Relaxed structures: P21/m Bi2In4S9(001) on F-43m AlAs(110)

1 cell of Bi2In4S9(001) on 2 of AlAs(110), with [010] along [1-10]; the film is strained by +2.1% and +1.9% in the plane and −1.4% along its normal. The learned potential PET-MAD placed the film on the substrate, for up to three pairs of terminations. DFT then relaxed up to 6 Å on each side of the interface, with the rest of the substrate held and the rest of the film rigid, and the same atoms of each slab alone.

The interface (18 Al, 18 As, 8 Bi, 16 In and 36 S atoms), relaxed in r2SCAN+rVV10:
96
Lattice="4.0073 0 0 0 11.3344 0 0 0 64" pbc="T T F"
As 2 4.08 7.748
As 2 9.747 7.748
Al 4.004 5.238 8.427
Al 4.004 10.906 8.427
Al 2.004 2.849 9.87
Al 2.004 8.516 9.87
As 4.007 1.425 9.983
As 4.007 7.093 9.983
As 2.005 4.222 11.947
As 2.005 9.889 11.947
Al 0.002 5.653 11.986
Al 0.002 11.32 11.986
As 0 1.417 13.969
Al 2.004 2.834 13.969
As 0 7.084 13.969
Al 2.004 8.501 13.969
Al 0 0 15.973
As 2.004 4.25 15.973
Al 0 5.667 15.973
As 2.004 9.918 15.973
As 0 1.417 17.976
Al 2.004 2.834 17.976
As 0 7.084 17.976
Al 2.004 8.501 17.976
Al 0 0.008 19.986
As 2.005 4.222 19.995
Al 4.005 5.649 19.952
As 2.002 9.943 19.967
As 3.989 7.17 21.868
As 0.026 1.361 22.042
Al 2.03 2.775 21.997
Al 1.985 8.563 21.988
Al 3.976 5.68 23.748
As 1.948 4.254 23.912
As 1.998 9.851 24.092
Al 3.969 11.291 24.067
S 0.243 6.689 25.753
S 3.435 1.18 25.983
In 2.398 8.324 26.318
Bi 3.224 3.832 26.513
S 0.567 9.552 27.589
In 0.976 0.726 27.991
S 1.307 3.352 28.253
S 2.616 6.777 28.767
S 2.942 0.687 29.517
In 0.617 7.917 29.638
Bi 2.793 3.699 31.363
S 0.788 5.542 31.68
S 0.789 9.244 31.698
In 2.794 10.872 31.734
S 0.794 1.635 32.025
S 2.792 3.727 33.931
In 0.786 5.809 34.219
S 2.791 7.439 34.254
S 2.794 11.142 34.271
Bi 0.792 1.651 34.589
In 2.793 8.723 36.337
S 0.79 4.664 36.45
S 0.79 9.987 37.087
S 2.794 2.037 37.951
In 2.794 4.701 38.024
S 2.794 7.252 38.449
In 0.79 8.749 39.442
Bi 0.791 1.712 39.723
S 0.787 4.328 39.916
S 2.795 10.303 40.203
S 0.79 7.611 41.715
S 2.796 2.25 42.01
Bi 2.793 4.871 42.217
In 2.794 9.169 42.475
S 0.791 10.664 43.476
In 0.793 1.878 43.901
S 0.79 4.54 43.987
S 2.794 7.932 44.83
S 2.797 1.93 45.477
In 0.79 9.186 45.591
Bi 2.793 4.937 47.331
S 0.788 6.781 47.648
In 2.794 0.776 47.702
S 0.789 10.482 47.666
S 0.794 2.873 47.992
S 2.792 4.966 49.899
S 2.794 1.046 50.239
In 0.786 7.048 50.187
S 2.791 8.678 50.221
Bi 0.792 2.889 50.557
In 2.793 9.509 52.523
S 0.785 6.461 52.613
S 0.791 10.983 52.923
S 2.788 3.298 53.354
In 2.787 5.921 54.174
S 2.791 8.503 54.875
Bi 0.778 2.698 54.985
In 0.796 10.326 55.393
S 0.779 5.157 55.783
S 2.805 0.318 56.284

The strained slab of P21/m Bi2In4S9(001) alone (8 Bi, 16 In and 36 S atoms), relaxed in r2SCAN+rVV10:
60
Lattice="4.0073 0 0 0 11.3344 0 0 0 44.8" pbc="T T F"
S 0.76 6.293 7.108
S 2.774 1.495 7.576
In 2.764 7.648 7.972
Bi 2.772 3.957 8.384
S 0.765 9.464 8.476
In 0.77 0.721 9.189
S 0.767 3.344 10.02
S 2.767 6.974 10.439
S 2.773 0.149 10.738
In 0.764 8.457 10.838
Bi 2.771 3.745 12.805
S 0.766 5.588 13.122
S 0.767 9.29 13.14
In 2.772 10.918 13.176
S 0.772 1.681 13.466
S 2.771 3.773 15.373
In 0.764 5.855 15.661
S 2.769 7.485 15.695
S 2.772 11.188 15.713
Bi 0.77 1.696 16.031
In 2.771 8.769 17.778
S 0.768 4.71 17.892
S 0.768 10.033 18.529
S 2.772 2.083 19.393
In 2.772 4.747 19.466
S 2.772 7.298 19.891
In 0.768 8.795 20.883
Bi 0.769 1.757 21.165
S 0.766 4.374 21.358
S 2.773 10.349 21.645
S 0.768 7.657 23.157
S 2.774 2.296 23.451
Bi 2.771 4.917 23.659
In 2.772 9.215 23.917
S 0.769 10.71 24.918
In 0.771 1.924 25.342
S 0.768 4.585 25.429
S 2.772 7.978 26.271
S 2.775 1.976 26.919
In 0.768 9.232 27.033
Bi 2.771 4.983 28.772
In 2.772 0.822 29.143
S 0.766 6.827 29.089
S 0.767 10.528 29.107
S 0.772 2.919 29.434
S 2.771 5.011 31.341
In 0.764 7.094 31.628
S 2.772 1.092 31.68
S 2.769 8.724 31.663
Bi 0.77 2.935 31.998
In 2.771 9.555 33.964
S 0.763 6.507 34.055
S 0.769 11.029 34.364
S 2.766 3.343 34.796
In 2.765 5.967 35.615
S 2.769 8.549 36.317
Bi 0.756 2.744 36.427
In 0.775 10.372 36.834
S 0.757 5.203 37.225
S 2.783 0.364 37.726

The interface (18 Al, 18 As, 8 Bi, 16 In and 36 S atoms), relaxed in r2SCAN+rVV10:
96
Lattice="4.0073 0 0 0 11.3344 0 0 0 64" pbc="T T F"
As 2 4.08 7.319
As 2 9.747 7.319
Al 4.004 5.238 7.998
Al 4.004 10.906 7.998
Al 2.004 2.849 9.441
Al 2.004 8.516 9.441
As 4.007 1.425 9.554
As 4.007 7.093 9.554
As 2.005 4.222 11.518
As 2.005 9.889 11.518
Al 0.002 5.653 11.557
Al 0.002 11.32 11.557
As 0 1.417 13.54
Al 2.004 2.834 13.54
As 0 7.084 13.54
Al 2.004 8.501 13.54
Al 0 0 15.544
As 2.004 4.25 15.544
Al 0 5.667 15.544
As 2.004 9.918 15.544
As 0 1.417 17.547
Al 2.004 2.834 17.547
As 0 7.084 17.547
Al 2.004 8.501 17.547
As 2.004 4.29 19.519
As 2.005 9.893 19.549
Al 0.001 11.299 19.521
Al 0 5.709 19.587
Al 2.006 2.772 21.423
As 0.002 1.389 21.494
As 0.001 7.13 21.635
Al 2.005 8.562 21.615
As 2.007 4.227 23.365
Al 0.003 0.044 23.543
Al 0.003 5.56 23.525
As 2.006 9.988 23.586
S 0.002 1.352 25.417
In 2.006 2.84 25.534
S 0.011 6.286 25.679
Bi 2.014 8.382 26.072
S 0.01 9.918 26.897
S 2.011 3.618 27.85
Bi 0.009 5.51 28.242
S 2.01 7.414 28.698
S 2.02 11.295 29.306
In 0.018 9.653 29.364
In 2.015 1.178 31.375
S 0.012 8.454 31.489
S 0.012 2.443 32.126
S 2.017 5.827 32.99
In 2.016 8.491 33.063
S 2.017 11.042 33.488
In 0.012 1.204 34.48
Bi 0.013 5.501 34.762
S 0.01 8.118 34.955
S 2.017 2.759 35.242
S 0.012 0.066 36.754
S 2.018 6.04 37.048
Bi 2.015 8.661 37.255
In 2.016 1.625 37.514
S 0.013 3.119 38.515
In 0.015 5.668 38.94
S 0.012 8.329 39.026
S 2.016 0.387 39.868
S 2.019 5.72 40.516
In 0.012 1.642 40.63
Bi 2.015 8.727 42.369
S 0.011 2.938 42.704
In 2.017 4.566 42.74
S 0.011 10.571 42.686
S 0.016 6.663 43.031
S 2.015 8.756 44.938
In 0.008 10.838 45.225
S 2.013 1.133 45.26
S 2.016 4.836 45.277
Bi 0.014 6.679 45.596
In 2.015 2.417 47.343
S 0.012 9.693 47.457
S 0.012 3.682 48.093
S 2.017 7.066 48.958
In 2.016 9.729 49.031
S 2.017 0.946 49.455
In 0.012 2.443 50.448
Bi 0.013 6.74 50.73
S 0.01 9.357 50.922
S 2.017 3.997 51.21
S 0.171 1.367 52.884
S 1.954 7.305 52.938
Bi 1.79 9.836 53.237
In 2.201 2.908 53.509
S 3.988 4.727 53.943
S 3.811 9.459 55.037
In 3.296 6.947 55.132
S 2.5 2.53 56.297
In 0.559 4.029 56.262
S 1.269 6.397 56.76

The strained slab of P21/m Bi2In4S9(001) alone (8 Bi, 16 In and 36 S atoms), relaxed in r2SCAN+rVV10:
60
Lattice="4.0073 0 0 0 11.3344 0 0 0 44.8" pbc="T T F"
S 0.587 1.773 7.056
Bi 2.08 7.411 7.495
S 3.97 9.262 7.711
In 2.593 2.821 7.937
S 3.865 5.26 7.9
S 1.96 7.387 10.003
In 0.056 9.633 10.202
S 2.057 11.232 10.233
S 2.014 3.46 10.325
Bi 3.981 5.327 10.498
In 2.021 1.227 12.308
S 0.018 8.503 12.421
S 0.018 2.492 13.058
S 2.023 5.876 13.922
In 2.022 8.539 13.995
S 2.023 11.091 14.42
In 0.018 1.253 15.413
Bi 0.019 5.55 15.694
S 0.016 8.167 15.887
S 2.023 2.807 16.174
S 0.018 0.115 17.686
S 2.024 6.088 17.981
Bi 2.021 8.709 18.188
In 2.022 1.673 18.446
S 0.019 3.168 19.447
In 0.021 5.717 19.872
S 0.018 8.378 19.959
S 2.022 0.436 20.801
S 2.025 5.769 21.448
In 0.019 1.69 21.562
Bi 2.021 8.776 23.302
S 0.017 2.987 23.637
S 0.017 10.619 23.619
In 2.023 4.614 23.673
S 0.022 6.712 23.963
S 2.021 8.804 25.87
S 2.019 1.182 26.192
S 2.022 4.885 26.21
In 0.014 10.886 26.158
Bi 0.02 6.728 26.528
In 2.021 2.466 28.275
S 0.018 9.741 28.389
S 0.018 3.73 29.026
S 2.023 7.115 29.89
In 2.022 9.778 29.963
S 2.023 0.995 30.388
In 0.018 2.492 31.38
Bi 0.019 6.789 31.662
S 0.016 9.405 31.855
S 2.023 4.046 32.142
S 0.177 1.416 33.816
S 1.96 7.354 33.87
Bi 1.796 9.885 34.169
In 2.207 2.957 34.441
S 3.994 4.776 34.876
S 3.817 9.508 35.97
In 3.302 6.996 36.064
S 2.506 2.579 37.23
In 0.566 4.077 37.194
S 1.275 6.446 37.693

The interface (18 Al, 18 As, 8 Bi, 16 In and 36 S atoms), relaxed in r2SCAN+rVV10:
96
Lattice="4.0073 0 0 0 11.3344 0 0 0 67.2" pbc="T T F"
As 2 4.08 6.523
As 2 9.747 6.523
Al 4.004 5.238 7.202
Al 4.004 10.906 7.202
Al 2.004 2.849 8.645
Al 2.004 8.516 8.645
As 4.007 1.425 8.758
As 4.007 7.093 8.758
As 2.005 4.222 10.722
As 2.005 9.889 10.722
Al 0.002 5.653 10.761
Al 0.002 11.32 10.761
As 0 1.417 12.744
Al 2.004 2.834 12.744
As 0 7.084 12.744
Al 2.004 8.501 12.744
Al 0 0 14.748
As 2.004 4.25 14.748
Al 0 5.667 14.748
As 2.004 9.918 14.748
As 0 1.417 16.751
Al 2.004 2.834 16.751
As 0 7.084 16.751
Al 2.004 8.501 16.751
Al 0.034 11.286 18.709
As 2.027 4.251 18.757
Al 0.024 5.687 18.795
As 2.037 9.873 18.779
As 0.049 1.367 20.718
Al 2.054 2.77 20.719
As 0.046 7.113 20.829
Al 2.047 8.539 20.883
Al 0.041 10.88 22.307
As 2.149 4.17 22.671
Al 0.133 5.599 22.763
As 2.045 9.756 23.044
S 0.399 6.031 24.997
Bi 0.808 3.509 25.153
S 2.567 3.552 27.024
In 3.504 5.8 27.754
S 1.562 7.38 27.783
S 3.839 4.703 29.975
In 1.735 8.312 30.062
S 3.742 9.7 30.562
S 1.783 1.901 31.54
In 1.844 4.481 31.56
S 1.787 7.011 32.169
In 3.783 8.634 33.02
Bi 3.783 1.597 33.301
S 3.78 4.213 33.494
S 1.78 10.188 33.781
S 3.783 7.496 35.293
S 1.782 2.135 35.588
Bi 1.778 4.756 35.795
In 1.779 9.054 36.053
S 3.784 10.549 37.054
In 3.786 1.763 37.479
S 3.783 4.425 37.565
S 1.779 7.817 38.408
S 1.782 1.815 39.055
In 3.783 9.071 39.169
Bi 1.779 4.822 40.908
S 3.781 6.666 41.225
S 3.782 10.367 41.243
In 1.78 0.661 41.279
S 3.787 2.758 41.57
S 1.778 4.851 43.477
S 1.779 0.931 43.816
In 3.779 6.933 43.764
S 1.776 8.563 43.799
Bi 3.785 2.774 44.135
In 1.778 9.846 45.882
S 3.783 5.788 45.996
S 3.783 11.111 46.633
S 1.78 3.161 47.497
In 1.779 5.824 47.57
S 1.78 8.376 47.995
In 3.783 9.873 48.987
Bi 3.783 2.835 49.269
S 3.78 5.452 49.462
S 1.78 0.092 49.749
S 3.783 8.735 51.261
S 1.782 3.373 51.555
Bi 1.778 5.994 51.762
In 1.779 10.293 52.02
S 3.784 0.453 53.022
In 3.785 3.033 53.502
S 3.782 5.642 53.504
S 1.782 9.017 54.42
In 3.785 10.334 55.05
S 1.78 3.007 55.09
S 3.775 0.096 57.211
In 1.771 1.781 57.257
S 3.782 3.474 58.098
S 1.779 1.081 60.05
Bi 3.781 2.7 60.446

The strained slab of P21/m Bi2In4S9(001) alone (8 Bi, 16 In and 36 S atoms), relaxed in r2SCAN+rVV10:
60
Lattice="4.0073 0 0 0 11.3344 0 0 0 50.4" pbc="T T F"
Bi 2.033 4.491 7.28
S 0.029 6.129 7.639
S 2.032 3.741 9.619
In 0.03 5.44 10.482
S 2.035 7.115 10.51
S 0.031 4.24 12.637
In 2.037 8.143 12.721
S 0.033 9.504 13.276
S 2.038 1.622 14.23
In 2.035 4.213 14.245
S 2.037 6.752 14.789
In 0.035 8.358 15.698
Bi 0.035 1.32 15.98
S 0.032 3.937 16.173
S 2.04 9.912 16.46
S 0.035 7.22 17.972
S 2.041 1.858 18.266
Bi 2.038 4.48 18.473
In 2.039 8.778 18.731
S 0.036 10.272 19.733
In 0.038 1.487 20.157
S 0.035 4.149 20.244
S 2.038 7.541 21.086
S 2.042 1.539 21.734
In 0.035 8.795 21.848
Bi 2.038 4.546 23.587
S 0.033 6.39 23.904
S 0.034 10.091 23.922
In 2.039 0.385 23.958
S 0.038 2.482 24.249
S 2.037 4.574 26.155
In 0.03 6.657 26.443
S 2.039 0.655 26.495
S 2.035 8.287 26.478
Bi 0.037 2.498 26.813
In 2.037 9.57 28.561
S 0.035 5.511 28.674
S 0.035 10.835 29.311
S 2.039 2.885 30.175
In 2.038 5.548 30.248
S 2.039 8.1 30.673
In 0.035 9.596 31.666
Bi 0.035 2.559 31.947
S 0.032 5.176 32.14
S 2.04 11.15 32.427
S 0.035 8.458 33.939
S 2.041 3.097 34.234
Bi 2.038 5.718 34.441
In 2.039 10.016 34.699
S 0.036 0.177 35.7
In 0.037 2.757 36.181
S 0.034 5.366 36.183
S 2.041 8.741 37.099
In 0.037 10.058 37.728
S 2.04 2.731 37.768
In 2.03 1.505 39.936
S 0.027 11.155 39.89
S 0.034 3.198 40.777
S 2.038 0.805 42.729
Bi 0.033 2.424 43.125
